Relaxed structures: Fm-3m NaF(100) on P-4m2 AlGaAs2(112) [zincblende (110)]

9 cells of NaF(100) on 2 of AlGaAs2(112), with [02-1] along [20-1]; the film is strained by +1.6% and −4.2% in the plane and +0.6% along its normal. The learned potential PET-MAD placed the film on the substrate, for up to three pairs of terminations. DFT then relaxed up to 6 Å on each side of the interface, with the rest of the substrate held and the rest of the film rigid, and the same atoms of each slab alone.

The interface (22 Al, 44 As, 72 F, 22 Ga and 72 Na atoms), relaxed in r2SCAN+rVV10:
232
Lattice="5.6511 8.0066 0 -5.6511 8.0066 0 0 0 53.76" pbc="T T F"
As -1.579 5.956 7.183
As 4.072 5.956 7.183
As -1.607 9.968 7.174
As 4.044 9.968 7.174
Al -0.419 7.971 7.848
Al 5.232 7.971 7.848
Ga -0.419 3.949 7.86
Ga -0.419 11.956 7.86
Al -2.811 5.964 9.307
Al 2.84 5.964 9.307
Ga -2.812 9.955 9.333
Ga 2.84 9.955 9.333
As 1.424 3.96 9.432
As -4.234 7.957 9.418
As 1.417 7.957 9.418
As 1.424 11.967 9.432
Al -0.01 3.962 11.428
As -1.446 5.951 11.381
Ga -0.021 7.954 11.426
As -1.431 9.97 11.4
As 4.22 9.97 11.4
Al -0.01 11.969 11.428
As -1.446 13.958 11.381
Ga -0.021 15.961 11.426
As 1.413 3.95 13.407
Ga -2.825 5.953 13.409
Ga 2.825 5.953 13.409
As -4.238 7.957 13.411
As 1.413 7.957 13.411
Al -2.825 9.957 13.409
Al 2.826 9.957 13.409
As 1.413 11.956 13.407
Ga 0 3.959 15.41
As -1.413 5.963 15.412
Al 0 7.962 15.41
As -1.413 9.962 15.408
As 4.238 9.962 15.408
Ga 0 11.966 15.41
As -1.413 13.969 15.412
Al 0 15.969 15.41
As 1.413 3.969 17.414
Al -2.825 5.968 17.412
Al 2.825 5.968 17.412
As -4.238 7.968 17.41
As 1.413 7.968 17.41
Ga -2.825 9.971 17.412
Ga 2.825 9.971 17.412
As 1.413 11.975 17.414
Al 0 3.974 19.414
As -1.413 5.973 19.412
Ga 0 7.977 19.414
As -1.413 9.981 19.416
As 4.238 9.981 19.416
Al 0 11.98 19.414
As -1.413 13.98 19.412
Ga 0 15.984 19.414
As 1.413 3.979 21.413
Ga -2.825 5.983 21.415
Ga 2.825 5.983 21.415
As -4.238 7.987 21.417
As 1.413 7.987 21.417
Al -2.825 9.986 21.415
Al 2.825 9.986 21.415
As 1.413 11.986 21.413
Ga -0.008 3.987 23.411
As -1.438 5.984 23.44
Al -0.011 7.984 23.395
Al 5.631 7.982 23.384
As -1.413 9.99 23.41
As 4.225 9.99 23.427
Ga 0.015 11.986 23.441
As -1.418 13.985 23.412
As 1.398 3.991 25.419
Al 2.83 5.966 25.422
As -4.216 7.97 25.363
As 1.449 8.003 25.383
Ga -2.841 10.006 25.402
Al -2.822 5.939 25.482
Ga 2.861 10.029 25.482
As 1.381 11.976 25.508
Ga -0.408 8.001 26.916
Ga 5.272 8.046 26.939
Al -0.084 4.032 27.359
Al -0.238 11.963 27.366
As 4.095 6.024 27.489
As -1.651 9.957 27.527
As -1.546 5.992 27.556
As 4.122 10.04 27.595
F 0.894 4.165 28.835
F 0.297 11.952 29.064
Na 2.998 4.443 29.729
Na 2.151 11.561 30.219
Na -3.066 8.033 30.305
Na -0.035 14.273 30.322
Na 0.684 2.533 30.405
Na 1.313 7.315 30.422
Na 3.81 8.919 30.403
Na -0.594 9.782 30.381
Na -1.391 5.452 30.464
F -5.294 8.407 30.469
F 1.61 9.447 30.537
F -1.377 3.246 30.635
F -3.546 5.788 30.582
F 3.342 6.516 30.612
F -0.851 7.583 30.585
F -2.747 10.418 30.608
F 0.666 2.721 32.775
Na -1.549 3.149 32.814
F -1.181 5.384 32.782
Na -3.433 5.829 32.786
Na 3.478 6.682 32.803
F 1.272 7.124 32.768
Na -0.916 7.626 32.809
F -3.102 8.053 32.789
Na -5.297 8.462 32.753
F 3.803 8.916 32.775
Na 1.611 9.39 32.78
F -0.579 9.867 32.759
Na -2.789 10.279 32.801
F 1.882 11.615 32.773
F 0.008 14.231 32.764
Na 0.999 4.913 32.933
Na -0.304 12.055 32.914
F -2.485 12.483 32.874
Na 0.66 2.693 35.1
F -1.536 3.155 35.103
F 0.966 4.931 35.145
Na -1.233 5.383 35.105
F -3.426 5.822 35.098
F 3.48 6.71 35.112
Na 1.288 7.164 35.103
F -0.908 7.605 35.105
Na -3.112 8.047 35.092
F -5.308 8.486 35.09
Na 3.801 8.932 35.086
F 1.601 9.382 35.093
Na -0.596 9.823 35.102
F -2.79 10.268 35.114
Na 1.92 11.605 35.099
F -0.278 12.049 35.141
Na -2.48 12.491 35.14
Na 0.028 14.28 35.097
F 0.658 2.709 37.408
Na -1.539 3.154 37.408
Na 0.972 4.933 37.408
F -1.225 5.378 37.408
Na -3.423 5.823 37.408
Na 3.484 6.713 37.408
F 1.286 7.157 37.408
Na -0.911 7.602 37.408
F -3.109 8.047 37.408
Na -5.307 8.492 37.408
F 3.798 8.937 37.408
Na 1.6 9.381 37.408
F -0.597 9.826 37.408
Na -2.795 10.271 37.408
F 1.914 11.605 37.408
Na -0.284 12.05 37.408
F -2.481 12.495 37.408
F 0.03 14.274 37.408
Na 0.658 2.709 39.695
F -1.539 3.154 39.695
F 0.972 4.933 39.695
Na -1.225 5.378 39.695
F -3.423 5.823 39.695
F 3.484 6.713 39.695
Na 1.286 7.157 39.695
F -0.911 7.602 39.695
Na -3.109 8.047 39.695
F -5.307 8.492 39.695
Na 3.798 8.937 39.695
F 1.6 9.381 39.695
Na -0.597 9.826 39.695
F -2.795 10.271 39.695
Na 1.914 11.605 39.695
F -0.284 12.05 39.695
Na -2.481 12.495 39.695
Na 0.03 14.274 39.695
F 0.658 2.709 41.982
Na -1.539 3.154 41.982
Na 0.972 4.933 41.982
F -1.225 5.378 41.982
Na -3.423 5.823 41.982
Na 3.484 6.713 41.982
F 1.286 7.157 41.982
Na -0.911 7.602 41.982
F -3.109 8.047 41.982
Na -5.307 8.492 41.982
F 3.798 8.937 41.982
Na 1.6 9.381 41.982
F -0.597 9.826 41.982
Na -2.795 10.271 41.982
F 1.914 11.605 41.982
Na -0.284 12.05 41.982
F -2.481 12.495 41.982
F 0.03 14.274 41.982
Na 0.665 2.713 44.285
F -1.532 3.158 44.277
F 0.98 4.938 44.277
Na -1.219 5.382 44.285
F -3.416 5.827 44.277
F 3.491 6.717 44.277
Na 1.293 7.161 44.285
F -0.904 7.606 44.277
Na -3.103 8.051 44.285
F -5.299 8.496 44.277
Na 3.804 8.941 44.285
F 1.607 9.386 44.277
Na -0.591 9.83 44.285
F -2.788 10.275 44.277
Na 1.92 11.609 44.285
F -0.276 12.054 44.277
Na -2.475 12.499 44.285
Na 0.037 14.278 44.285
F 0.659 2.708 46.604
Na -1.539 3.152 46.566
Na 0.973 4.932 46.566
F -1.224 5.377 46.604
Na -3.423 5.821 46.566
Na 3.484 6.711 46.566
F 1.287 7.156 46.604
Na -0.911 7.601 46.566
F -3.108 8.046 46.604
Na -5.306 8.49 46.566
F 3.799 8.936 46.604
Na 1.601 9.38 46.566
F -0.596 9.825 46.604
Na -2.795 10.269 46.566
F 1.915 11.604 46.604
Na -0.283 12.049 46.566
F -2.48 12.494 46.604
F 0.031 14.273 46.604

The strained slab of Fm-3m NaF(100) alone (72 F and 72 Na atoms), relaxed in r2SCAN+rVV10:
144
Lattice="5.6511 8.0066 0 -5.6511 8.0066 0 0 0 30.24" pbc="T T F"
F 0.342 0.494 7.077
Na 0.656 2.719 7.092
F -1.542 3.163 7.076
Na 3.167 4.498 7.095
F 0.97 4.943 7.081
Na -1.228 5.388 7.095
F -3.425 5.832 7.078
F 3.481 6.721 7.078
Na 1.283 7.166 7.098
F -0.913 7.611 7.079
Na -3.11 8.056 7.094
Na 3.796 8.945 7.094
F 1.598 9.39 7.079
Na -0.6 9.835 7.095
F -2.797 10.28 7.076
Na 1.912 11.615 7.095
F -0.286 12.059 7.08
Na 0.028 14.282 7.094
Na 0.341 0.494 9.383
F 0.655 2.718 9.388
Na -1.542 3.163 9.383
F 3.167 4.497 9.388
Na 0.969 4.943 9.388
F -1.229 5.387 9.388
Na -3.427 5.833 9.384
Na 3.48 6.721 9.383
F 1.283 7.167 9.389
Na -0.915 7.611 9.385
F -3.112 8.057 9.387
F 3.795 8.945 9.387
Na 1.597 9.391 9.381
F -0.601 9.835 9.388
Na -2.799 10.28 9.382
F 1.912 11.615 9.388
Na -0.287 12.059 9.387
F 0.027 14.283 9.388
F 0.34 0.493 11.686
Na 0.654 2.717 11.686
F -1.543 3.162 11.686
Na 3.166 4.497 11.687
F 0.968 4.942 11.687
Na -1.231 5.386 11.687
F -3.428 5.832 11.686
F 3.48 6.72 11.686
Na 1.282 7.166 11.688
F -0.916 7.61 11.687
Na -3.114 8.056 11.687
Na 3.793 8.945 11.685
F 1.596 9.39 11.686
Na -0.602 9.834 11.687
F -2.799 10.279 11.686
Na 1.91 11.614 11.687
F -0.288 12.058 11.686
Na 0.026 14.283 11.685
Na 0.34 0.494 13.985
F 0.654 2.718 13.985
Na -1.544 3.163 13.985
F 3.166 4.497 13.985
Na 0.968 4.942 13.985
F -1.23 5.387 13.985
Na -3.427 5.832 13.985
Na 3.48 6.721 13.985
F 1.282 7.166 13.985
Na -0.916 7.611 13.985
F -3.113 8.056 13.985
F 3.793 8.945 13.985
Na 1.596 9.39 13.985
F -0.602 9.835 13.985
Na -2.799 10.28 13.985
F 1.91 11.614 13.985
Na -0.288 12.059 13.985
F 0.026 14.283 13.985
F 0.34 0.494 16.272
Na 0.654 2.718 16.272
F -1.544 3.163 16.272
Na 3.166 4.497 16.272
F 0.968 4.942 16.272
Na -1.23 5.387 16.272
F -3.427 5.832 16.272
F 3.48 6.721 16.272
Na 1.282 7.166 16.272
F -0.916 7.611 16.272
Na -3.113 8.056 16.272
Na 3.793 8.945 16.272
F 1.596 9.39 16.272
Na -0.602 9.835 16.272
F -2.799 10.28 16.272
Na 1.91 11.614 16.272
F -0.288 12.059 16.272
Na 0.026 14.283 16.272
Na 0.34 0.494 18.559
F 0.654 2.718 18.559
Na -1.544 3.163 18.559
F 3.166 4.497 18.559
Na 0.968 4.942 18.559
F -1.23 5.387 18.559
Na -3.427 5.832 18.559
Na 3.48 6.721 18.559
F 1.282 7.166 18.559
Na -0.916 7.611 18.559
F -3.113 8.056 18.559
F 3.793 8.945 18.559
Na 1.596 9.39 18.559
F -0.602 9.835 18.559
Na -2.799 10.28 18.559
F 1.91 11.614 18.559
Na -0.288 12.059 18.559
F 0.026 14.283 18.559
F 0.347 0.498 20.854
Na 0.66 2.722 20.862
F -1.536 3.167 20.854
Na 3.172 4.501 20.862
F 0.975 4.946 20.854
Na -1.223 5.391 20.862
F -3.42 5.836 20.854
F 3.487 6.726 20.854
Na 1.288 7.17 20.862
F -0.909 7.615 20.854
Na -3.107 8.06 20.862
Na 3.8 8.949 20.862
F 1.603 9.394 20.854
Na -0.595 9.839 20.862
F -2.792 10.284 20.854
Na 1.916 11.618 20.862
F -0.281 12.063 20.854
Na 0.033 14.287 20.862
Na 0.341 0.493 23.143
Na -1.543 3.161 23.143
Na 0.969 4.941 23.143
Na -3.427 5.83 23.143
Na 3.48 6.72 23.143
Na -0.915 7.609 23.143
Na 1.596 9.389 23.143
Na -2.799 10.278 23.143
Na -0.287 12.058 23.143
F 0.655 2.717 23.181
F 3.167 4.496 23.181
F -1.229 5.386 23.181
F 1.283 7.165 23.181
F -3.112 8.055 23.181
F 3.795 8.944 23.181
F -0.601 9.834 23.181
F 1.911 11.613 23.181
F 0.027 14.282 23.181
